Relaxed crystal structures

GdNi2Zn3 (P6/mmm), relaxed in r2SCAN:
{"group": "P6/mmm", "cell": {"a": 5.129, "c": 4.006}, "sites": [["Gd", "1a", 0, 0, 0], ["Ni", "2c", "1/3", "2/3", 0], ["Zn", "3g", 0.5, 0, 0.5]]}

Ni4CuZn3 (I4/mmm), relaxed in r2SCAN:
{"group": "I4/mmm", "cell": {"a": 5.38, "c": 6.288}, "sites": [["Cu", "2a", 0, 0, 0], ["Zn", "2b", 0, 0, 0.5], ["Zn", "4c", 0, 0.5, 0], ["Ni", "8f", 0.25, 0.25, 0.25]]}
